Relaxed structures: Fm-3m PbSe(100) on Fm-3m KCl(100)

1 cell of PbSe(100) on 1 of KCl(100), with [01-1] along [011]; the film is strained by +1.6% and +1.6% in the plane and −0.2% along its normal. The learned potential PET-MAD placed the film on the substrate, for up to three pairs of terminations. DFT then relaxed up to 6 Å on each side of the interface, with the rest of the substrate held and the rest of the film rigid, and the same atoms of each slab alone.

The interface (6 Cl, 6 K, 8 Pb and 8 Se atoms), relaxed in r2SCAN+rVV10:
28
Lattice="4.4126 0 0 0 4.4126 0 0 0 53.76" pbc="T T F"
Cl 4.41 0.002 6.757
K 2.205 2.208 6.783
K 0.007 0.005 9.875
Cl 2.209 2.209 9.875
Cl 0 0 12.999
K 2.206 2.206 12.999
K 0 0 16.12
Cl 2.206 2.206 16.12
Cl 0.014 0.004 19.229
K 2.22 2.211 19.244
Cl 2.219 2.196 22.364
K 0.012 4.402 22.351
Pb 2.245 2.186 25.625
Se 0.14 4.35 25.605
Se 2.321 2.153 28.563
Pb 0.095 4.37 28.565
Pb 2.315 2.157 31.681
Se 0.108 4.364 31.681
Se 2.315 2.157 34.747
Pb 0.108 4.364 34.747
Pb 2.315 2.157 37.813
Se 0.108 4.364 37.813
Se 2.315 2.157 40.879
Pb 0.108 4.364 40.879
Pb 2.31 2.153 44.105
Se 0.1 4.353 44.069
Pb 0.102 4.37 46.927
Se 2.308 2.15 46.986

The strained slab of Fm-3m PbSe(100) alone (8 Pb and 8 Se atoms), relaxed in r2SCAN+rVV10:
16
Lattice="4.4126 0 0 0 4.4126 0 0 0 34.56" pbc="T T F"
Pb 2.208 2.19 6.616
Se 0.165 4.342 6.582
Se 2.341 2.14 9.481
Pb 0.126 4.355 9.465
Pb 2.317 2.156 12.672
Se 0.111 4.362 12.672
Se 2.317 2.156 15.738
Pb 0.111 4.362 15.738
Pb 2.317 2.156 18.804
Se 0.111 4.362 18.804
Se 2.317 2.156 21.87
Pb 0.111 4.362 21.87
Pb 2.313 2.152 25.096
Se 0.103 4.351 25.061
Pb 0.104 4.369 27.918
Se 2.311 2.149 27.977
